Relaxed crystal structures

IrTaO4 (P-421m), relaxed in r2SCAN:
{"group": "P-42_1m", "cell": {"a": 4.769, "c": 5.972}, "sites": [["Ir", "2c", 0, 0.5, 0.1181], ["Ta", "2c", 0, 0.5, 0.6421], ["O", "4e", 0.1979, 0.6979, 0.3818], ["O", "4e", 0.206, 0.706, 0.8638]]}

Tl2Ta2O7 (Imma), relaxed in r2SCAN:
{"group": "Imma", "cell": {"a": 7.438, "b": 7.477, "c": 10.805}, "sites": [["Ta", "4a", 0, 0, 0], ["Ta", "4c", 0.25, 0.25, 0.25], ["Tl", "4b", 0, 0, 0.5], ["Tl", "4d", 0.25, 0.25, 0.75], ["O", "4e", 0, 0.25, 0.5816], ["O", "4e", 0, 0.25, 0.309], ["O", "4e", 0, 0.25, 0.9422], ["O", "16j", 0.1913, 0.0653, 0.1225]]}

Tl3Ta3O10 (I41/amd), relaxed in r2SCAN:
{"group": "I4_1/amd", "origin": 2, "cell": {"a": 7.47, "c": 32.101}, "sites": [["Ta", "8c", 0, 0, 0], ["Ta", "16h", 0, 0.0015, 0.3331], ["Tl", "8d", 0, 0, 0.5], ["Tl", "16h", 0, 0.9847, 0.1651], ["O", "8e", 0, 0.25, 0.2186], ["O", "8e", 0, 0.25, 0.1005], ["O", "8e", 0, 0.25, 0.981], ["O", "8e", 0, 0.25, 0.3098], ["O", "32i", 0.1936, 0.0611, 0.0406], ["O", "16g", 0.6802, 0.9302, 0.875]]}

RhTaO4 (Cmmm), relaxed in r2SCAN:
{"group": "Cmmm", "cell": {"a": 6.509, "b": 6.59, "c": 3.12}, "sites": [["Ta", "2a", 0, 0, 0], ["Rh", "2c", 0.5, 0, 0.5], ["O", "4g", 0.3017, 0, 0], ["O", "4j", 0, 0.191, 0.5]]}

RhTaO4 (P-421m), relaxed in r2SCAN:
{"group": "P-42_1m", "cell": {"a": 4.686, "c": 12.249}, "sites": [["Rh", "2c", 0, 0.5, 0.0617], ["Rh", "2c", 0, 0.5, 0.3118], ["Ta", "2c", 0, 0.5, 0.5666], ["Ta", "2c", 0, 0.5, 0.8247], ["O", "4e", 0.1985, 0.6985, 0.1885], ["O", "4e", 0.1999, 0.6999, 0.4431], ["O", "4e", 0.1924, 0.6924, 0.6861], ["O", "4e", 0.2021, 0.7021, 0.9335]]}

RhTaO4 (Cmm2), relaxed in r2SCAN:
{"group": "Cmm2", "cell": {"a": 6.585, "b": 6.645, "c": 12.284}, "sites": [["Rh", "2a", 0, 0, 0], ["Ta", "2a", 0, 0, 0.2363], ["Ta", "2a", 0, 0, 0.4911], ["Ta", "2a", 0, 0, 0.7469], ["Rh", "2b", 0, 0.5, 0.1217], ["Rh", "2b", 0, 0.5, 0.373], ["Rh", "2b", 0, 0.5, 0.6242], ["Ta", "2b", 0, 0.5, 0.8828], ["O", "4d", 0.2985, 0, 0.9937], ["O", "4d", 0.3011, 0, 0.2481], ["O", "4d", 0.3006, 0, 0.501], ["O", "4d", 0.3019, 0, 0.7549], ["O", "4e", 0, 0.2014, 0.1263], ["O", "4e", 0, 0.1923, 0.3736], ["O", "4e", 0, 0.1919, 0.6259], ["O", "4e", 0, 0.1984, 0.8699]]}

Ag3TaO4 (C2/c), relaxed in r2SCAN:
{"group": "C2/c", "cell": {"a": 15.183, "b": 7.176, "c": 5.249, "beta": 123.57}, "sites": [["Ta", "4e", 0, 0.1348, 0.25], ["Ag", "4e", 0, 0.6009, 0.25], ["Ag", "8f", 0.2415, 0.8683, 0.7445], ["O", "8f", 0.0819, 0.9185, 0.5646], ["O", "8f", 0.0992, 0.3118, 0.5312]]}

Hg2Ta2O7 (Imma), relaxed in r2SCAN:
{"group": "Imma", "cell": {"a": 7.416, "b": 10.529, "c": 7.384}, "sites": [["Hg", "4a", 0, 0, 0], ["Hg", "4d", 0.25, 0.25, 0.75], ["Ta", "4c", 0.25, 0.25, 0.25], ["Ta", "4b", 0, 0, 0.5], ["O", "4e", 0, 0.25, 0.1598], ["O", "8h", 0, 0.4034, 0.7475], ["O", "16j", 0.1882, 0.382, 0.4277]]}

Hg2Ta2O7 (C2/c), relaxed in r2SCAN:
{"group": "C2/c", "cell": {"a": 13.003, "b": 7.384, "c": 10.482, "beta": 145.2}, "sites": [["Hg", "4a", 0, 0, 0], ["Hg", "4c", 0.25, 0.25, 0], ["Ta", "4d", 0.25, 0.25, 0.5], ["Ta", "4b", 0, 0.5, 0], ["O", "4e", 0, 0.1551, 0.25], ["O", "8f", 0.9537, 0.7449, 0.3603], ["O", "8f", 0.8049, 0.4025, 0.2027], ["O", "8f", 0.1754, 0.4446, 0.5425]]}

Hg2Ta2O7 (P3121), relaxed in r2SCAN:
{"group": "P3_121", "cell": {"a": 7.44, "c": 18.066}, "sites": [["Hg", "3a", 0.8543, 0, "1/3"], ["Hg", "3b", 0.8341, 0, "5/6"], ["Hg", "6c", 0.1487, 0.6515, 0.0008], ["Ta", "3a", 0.3285, 0, "1/3"], ["Ta", "3b", 0.3404, 0, "5/6"], ["Ta", "6c", 0.4938, 0.3309, 0.1641], ["O", "6c", 0.5586, 0.6093, 0.1964], ["O", "6c", 0.5611, 0.8022, 0.0661], ["O", "6c", 0.5549, 0.4183, 0.0582], ["O", "6c", 0.2105, 0.6253, 0.1587], ["O", "6c", 0.2032, 0.2504, 0.1454], ["O", "6c", 0.9666, 0.3302, 0.05], ["O", "6c", 0.9504, 0.8097, 0.055]]}
